Relaxed structures: Pm-3m Ti3AlN(111) on P63mc ZnO(11-20)

2 cells of Ti3AlN(111) on 2 of ZnO(11-20), with [10-1] along [1-100]; the film is strained by +3.4% and −3.7% in the plane and +0.4% along its normal. The learned potential PET-MAD placed the film on the substrate, for up to three pairs of terminations. DFT then relaxed up to 6 Å on each side of the interface, with the rest of the substrate held and the rest of the film rigid, and the same atoms of each slab alone.

The interface (10 Al, 10 N, 56 O, 30 Ti and 56 Zn atoms), relaxed in r2SCAN+rVV10:
162
Lattice="0 5.5981 0 -10.4037 0 0 0 0 48" pbc="T T F"
O -7.161 0.98 7.374
O -1.96 0.98 7.374
O -9.762 4.628 7.377
O -4.56 4.628 7.377
Zn -5.339 0.711 7.62
Zn -0.137 0.711 7.62
Zn -7.939 4.895 7.622
Zn -2.737 4.895 7.622
Zn -7.803 1.911 8.945
Zn -2.601 1.911 8.945
Zn -5.202 3.692 8.943
Zn 0 3.692 8.943
O -9.773 1.843 8.996
O -4.571 1.843 8.996
O -7.171 3.761 8.995
O -1.97 3.761 8.995
O -7.186 0.95 10.592
Zn -5.211 0.916 10.626
O -1.984 0.95 10.592
Zn -0.009 0.916 10.626
O -9.786 4.651 10.593
Zn -7.811 4.683 10.627
O -4.584 4.651 10.593
Zn -2.61 4.683 10.627
O -9.776 1.866 12.215
Zn -7.801 1.866 12.215
O -4.574 1.866 12.215
Zn -2.599 1.866 12.215
Zn -10.402 3.732 12.215
O -7.175 3.732 12.215
Zn -5.2 3.732 12.215
O -1.974 3.732 12.215
Zn -10.402 0.933 13.831
O -7.175 0.933 13.831
Zn -5.2 0.933 13.831
O -1.974 0.933 13.831
O -9.776 4.665 13.831
Zn -7.801 4.665 13.831
O -4.574 4.665 13.831
Zn -2.599 4.665 13.831
O -9.776 1.866 15.447
Zn -7.801 1.866 15.447
O -4.574 1.866 15.447
Zn -2.599 1.866 15.447
Zn -10.402 3.732 15.447
O -7.175 3.732 15.447
Zn -5.2 3.732 15.447
O -1.974 3.732 15.447
Zn -10.402 0.933 17.063
O -7.175 0.933 17.063
Zn -5.2 0.933 17.063
O -1.974 0.933 17.063
O -9.776 4.665 17.063
Zn -7.801 4.665 17.063
O -4.574 4.665 17.063
Zn -2.599 4.665 17.063
O -9.776 1.866 18.679
Zn -7.801 1.866 18.679
O -4.574 1.866 18.679
Zn -2.599 1.866 18.679
Zn -10.402 3.732 18.679
O -7.175 3.732 18.679
Zn -5.2 3.732 18.679
O -1.974 3.732 18.679
Zn -10.402 0.933 20.295
O -7.175 0.933 20.295
Zn -5.2 0.933 20.295
O -1.974 0.933 20.295
O -9.776 4.665 20.295
Zn -7.801 4.665 20.295
O -4.574 4.665 20.295
Zn -2.599 4.665 20.295
O -9.776 1.866 21.911
Zn -7.801 1.866 21.911
O -4.574 1.866 21.911
Zn -2.599 1.866 21.911
Zn -10.402 3.732 21.911
O -7.175 3.732 21.911
Zn -5.2 3.732 21.911
O -1.974 3.732 21.911
Zn -10.398 0.937 23.528
O -7.199 0.898 23.513
Zn -5.223 0.941 23.514
O -1.962 0.928 23.511
O -9.773 4.667 23.525
O -4.583 4.686 23.499
Zn -2.608 4.671 23.518
Zn -7.801 4.627 23.55
Zn -7.815 1.799 25.128
O -4.618 1.896 25.101
Zn -2.653 1.857 25.09
O -2.004 3.723 25.123
Zn -0.042 3.731 25.101
Zn -5.197 3.776 25.105
O -9.791 1.873 25.181
O -7.183 3.662 25.18
O -7.241 0.779 26.713
O -1.994 0.863 26.677
Zn -0.059 0.931 26.747
O -9.747 4.684 26.706
O -4.593 4.849 26.678
Zn -7.79 4.453 26.842
Zn -5.249 1.108 26.861
Zn -2.599 4.599 26.857
Zn -4.941 3.415 27.904
Zn -2.68 2.139 28.04
Zn -0.383 3.886 28.131
Zn -8.062 1.17 28.376
O -9.914 2.015 28.542
O -7.378 3.69 28.72
O -2.986 4.838 29.329
O -5.334 0.549 29.383
Ti -6.176 2.234 29.894
Ti -0.924 1.955 30.026
Ti -8.853 3.218 30.117
Ti -6.604 4.964 30.135
Ti -3.637 0.794 30.307
Al -3.789 3.497 30.264
Ti -1.354 4.706 30.431
Al -9.154 0.263 30.453
N -7.123 3.354 31.326
N -1.915 0.759 31.412
Ti -7.899 1.82 32.412
Ti -2.607 2.356 32.454
Ti -5.374 3.429 32.507
Al -0.1 3.47 32.513
Al -5.418 0.61 32.574
Ti -0.226 0.699 32.677
Ti -8.055 4.621 32.657
Ti -2.892 5.147 32.781
N -8.793 0.624 33.731
N -3.614 3.492 33.728
Ti -4.37 1.934 34.818
Ti -9.56 2.196 34.831
Ti -7.049 0.608 34.929
Al -7.032 3.416 34.937
Ti -1.845 3.56 34.94
Al -1.829 0.725 34.991
Ti -4.545 4.741 34.995
Ti -9.703 4.982 35.01
N -5.268 0.669 36.114
N -0.066 3.468 36.114
Al -8.731 0.667 37.284
Ti -3.54 0.666 37.327
Ti -6.143 2.067 37.293
Ti -0.941 2.072 37.294
Ti -8.742 3.465 37.327
Al -3.529 3.466 37.284
Ti -6.143 4.871 37.294
Ti -0.941 4.866 37.293
N -1.778 0.67 38.517
N -6.98 3.469 38.517
Al -5.241 0.666 39.633
Al -0.039 3.465 39.633
Ti -10.399 0.662 39.696
Ti -5.197 3.461 39.696
Ti -7.792 2.07 39.765
Ti -2.591 2.057 39.775
Ti -7.793 4.856 39.775
Ti -2.59 4.869 39.765
N -8.752 0.668 40.63
N -3.55 3.467 40.63

The strained slab of Pm-3m Ti3AlN(111) alone (10 Al, 10 N and 30 Ti atoms), relaxed in r2SCAN+rVV10:
50
Lattice="0 5.5981 0 -10.4037 0 0 0 0 24" pbc="T T F"
Al -8.827 0.668 6.684
Al -3.625 3.469 6.684
Ti -6.247 2.063 6.868
Ti -1.047 2.076 6.868
Ti -6.249 4.876 6.87
Ti -1.045 4.861 6.869
Ti -3.641 0.67 6.983
Ti -8.844 3.467 6.984
N -1.862 0.669 8.017
N -7.063 3.468 8.017
Al -5.353 0.668 9.156
Ti -0.147 0.669 9.227
Ti -7.933 2.066 9.219
Ti -2.732 2.07 9.22
Ti -5.35 3.467 9.228
Al -0.151 3.468 9.156
Ti -7.935 4.866 9.221
Ti -2.733 4.868 9.221
N -8.812 0.669 10.386
N -3.61 3.468 10.386
Ti -7.048 0.668 11.56
Al -1.854 0.669 11.582
Ti -9.653 2.07 11.58
Ti -4.45 2.064 11.579
Al -7.056 3.467 11.582
Ti -1.845 3.468 11.559
Ti -9.653 4.865 11.58
Ti -4.452 4.867 11.581
N -5.298 0.669 12.763
N -0.096 3.468 12.763
Al -8.76 0.668 13.933
Ti -6.172 2.067 13.942
Ti -0.971 2.072 13.943
Al -3.558 3.467 13.933
Ti -6.173 4.871 13.943
Ti -0.97 4.866 13.942
Ti -3.57 0.667 13.976
Ti -8.771 3.466 13.976
N -1.807 0.67 15.165
N -7.009 3.469 15.165
Al -5.27 0.666 16.281
Ti -0.024 0.662 16.345
Ti -5.226 3.461 16.345
Al -0.069 3.465 16.281
Ti -7.822 2.07 16.414
Ti -2.62 2.057 16.424
Ti -7.822 4.856 16.424
Ti -2.62 4.869 16.414
N -8.781 0.668 17.279
N -3.579 3.467 17.279

The interface (10 Al, 10 N, 56 O, 30 Ti and 56 Zn atoms), relaxed in r2SCAN+rVV10:
162
Lattice="0 5.5981 0 -10.4037 0 0 0 0 46.08" pbc="T T F"
O -7.161 0.98 6.595
O -1.96 0.98 6.595
O -9.762 4.628 6.597
O -4.56 4.628 6.597
Zn -5.339 0.711 6.84
Zn -0.137 0.711 6.84
Zn -7.939 4.895 6.843
Zn -2.737 4.895 6.843
O -9.773 1.843 8.216
O -4.571 1.843 8.216
Zn -7.803 1.911 8.165
Zn -2.601 1.911 8.165
Zn -5.202 3.692 8.164
Zn 0 3.692 8.164
O -7.171 3.761 8.215
O -1.97 3.761 8.215
O -7.186 0.95 9.813
Zn -5.211 0.916 9.847
O -1.984 0.95 9.813
Zn -0.009 0.916 9.847
O -9.786 4.651 9.814
Zn -7.811 4.683 9.848
O -4.584 4.651 9.814
Zn -2.61 4.683 9.848
O -9.776 1.866 11.435
Zn -7.801 1.866 11.435
O -4.574 1.866 11.435
Zn -2.599 1.866 11.435
Zn -10.402 3.732 11.435
O -7.175 3.732 11.435
Zn -5.2 3.732 11.435
O -1.974 3.732 11.435
Zn -10.402 0.933 13.052
O -7.175 0.933 13.052
Zn -5.2 0.933 13.052
O -1.974 0.933 13.052
O -9.776 4.665 13.052
Zn -7.801 4.665 13.052
O -4.574 4.665 13.052
Zn -2.599 4.665 13.052
O -9.776 1.866 14.668
Zn -7.801 1.866 14.668
O -4.574 1.866 14.668
Zn -2.599 1.866 14.668
Zn -10.402 3.732 14.668
O -7.175 3.732 14.668
Zn -5.2 3.732 14.668
O -1.974 3.732 14.668
Zn -10.402 0.933 16.284
O -7.175 0.933 16.284
Zn -5.2 0.933 16.284
O -1.974 0.933 16.284
O -9.776 4.665 16.284
Zn -7.801 4.665 16.284
O -4.574 4.665 16.284
Zn -2.599 4.665 16.284
O -9.776 1.866 17.899
Zn -7.801 1.866 17.899
O -4.574 1.866 17.899
Zn -2.599 1.866 17.899
Zn -10.402 3.732 17.899
O -7.175 3.732 17.899
Zn -5.2 3.732 17.899
O -1.974 3.732 17.899
Zn -10.402 0.933 19.516
O -7.175 0.933 19.516
Zn -5.2 0.933 19.516
O -1.974 0.933 19.516
O -9.776 4.665 19.516
Zn -7.801 4.665 19.516
O -4.574 4.665 19.516
Zn -2.599 4.665 19.516
O -9.776 1.866 21.132
Zn -7.801 1.866 21.132
O -4.574 1.866 21.132
Zn -2.599 1.866 21.132
Zn -10.402 3.732 21.132
O -7.175 3.732 21.132
Zn -5.2 3.732 21.132
O -1.974 3.732 21.132
O -7.173 0.925 22.731
Zn -5.199 0.927 22.733
O -1.981 0.907 22.738
Zn -0.012 0.937 22.746
Zn -7.821 4.671 22.73
O -4.569 4.666 22.745
Zn -2.595 4.637 22.758
O -9.796 4.667 22.754
Zn -7.832 1.859 24.317
O -4.574 1.877 24.344
O -7.201 3.72 24.309
Zn -5.234 3.731 24.334
Zn -2.599 1.801 24.368
O -9.807 1.854 24.389
Zn -10.403 3.731 24.365
O -1.974 3.664 24.359
O -1.951 0.763 25.931
O -7.248 0.876 25.937
Zn -5.285 0.947 25.907
O -4.6 4.714 25.944
Zn -10.372 0.914 26.015
Zn -2.666 4.514 25.984
O -9.74 4.649 25.991
Zn -7.726 4.544 26.083
Zn -7.695 2.285 27.265
O -4.616 2.062 27.417
Zn -5.64 3.909 27.424
O -2.043 3.385 27.47
Zn -2.655 1.463 27.558
O -9.709 1.885 27.647
Zn -0.054 3.823 27.558
O -8.604 4.134 28.926
N -6.71 1.749 28.998
N -0.865 5.219 29.037
Al -10.273 1.433 29.32
Ti -4.773 1.879 29.271
Ti -2.189 3.334 29.385
Ti -7.415 0.088 29.587
Al -4.768 4.76 29.853
Ti -2.294 0.457 30.025
Ti -7.548 2.996 30.15
Ti -10.004 4.454 30.227
N -3.063 2.113 30.871
N -8.092 4.768 31.254
Ti -8.933 0.93 31.93
Ti -1.169 2.202 32.051
Ti -3.743 3.58 32.086
Ti -3.831 0.785 32.278
Ti -6.325 4.928 32.265
Al -6.369 2.069 32.411
Al -1.248 4.922 32.384
Ti -8.982 3.575 32.547
N -9.906 2.025 33.403
N -4.609 4.853 33.451
Ti -5.491 0.666 34.669
Ti -0.289 0.667 34.663
Ti -8.093 2.064 34.664
Al -2.892 2.064 34.665
Ti -5.491 3.466 34.663
Ti -0.289 3.465 34.669
Al -8.094 4.863 34.665
Ti -2.891 4.863 34.664
N -6.347 2.069 35.853
N -1.145 4.868 35.853
Ti -7.218 0.666 37.019
Ti -2.015 0.675 37.019
Al -9.793 2.07 37.034
Ti -4.614 2.067 37.037
Ti -7.217 3.474 37.019
Ti -2.016 3.465 37.019
Ti -9.816 4.866 37.037
Al -4.591 4.869 37.034
N -2.879 2.071 38.211
N -8.081 4.87 38.211
Ti -1.081 2.071 39.268
Ti -6.283 4.87 39.268
Ti -8.899 0.677 39.391
Ti -3.701 0.675 39.397
Ti -8.903 3.474 39.397
Ti -3.697 3.476 39.391
Al -6.305 2.072 39.509
Al -1.103 4.872 39.509

The strained slab of Pm-3m Ti3AlN(111) alone (10 Al, 10 N and 30 Ti atoms), relaxed in r2SCAN+rVV10:
50
Lattice="0 5.5981 0 -10.4037 0 0 0 0 24" pbc="T T F"
N -6.39 2.052 6.776
N -1.188 4.851 6.776
Ti -7.348 0.634 7.603
Ti -2.147 0.671 7.604
Ti -4.7 2.052 7.62
Ti -2.146 3.433 7.603
Ti -7.348 3.47 7.604
Ti -9.902 4.851 7.62
Al -9.908 2.052 7.74
Al -4.706 4.851 7.74
N -2.972 2.052 8.833
N -8.174 4.851 8.833
Al -6.416 2.052 10.031
Al -1.214 4.851 10.031
Ti -3.795 0.647 10.066
Ti -8.997 0.658 10.066
Ti -1.228 2.053 10.071
Ti -8.997 3.446 10.066
Ti -3.795 3.457 10.066
Ti -6.43 4.852 10.071
N -9.877 2.053 11.238
N -4.675 4.852 11.238
Ti -5.511 0.651 12.433
Ti -0.31 0.652 12.427
Ti -8.113 2.049 12.428
Al -2.912 2.05 12.43
Ti -5.512 3.451 12.427
Ti -0.309 3.45 12.433
Al -8.114 4.848 12.43
Ti -2.911 4.848 12.428
N -6.368 2.054 13.617
N -1.166 4.853 13.617
Ti -7.238 0.651 14.783
Ti -2.036 0.66 14.783
Al -9.813 2.055 14.798
Ti -4.634 2.052 14.801
Ti -7.237 3.459 14.783
Ti -2.036 3.45 14.783
Ti -9.836 4.851 14.801
Al -4.611 4.854 14.798
N -2.899 2.056 15.975
N -8.101 4.855 15.975
Ti -1.102 2.057 17.032
Ti -6.304 4.856 17.032
Ti -8.92 0.662 17.155
Ti -3.721 0.66 17.161
Ti -8.923 3.459 17.161
Ti -3.718 3.461 17.155
Al -6.325 2.058 17.273
Al -1.123 4.857 17.273
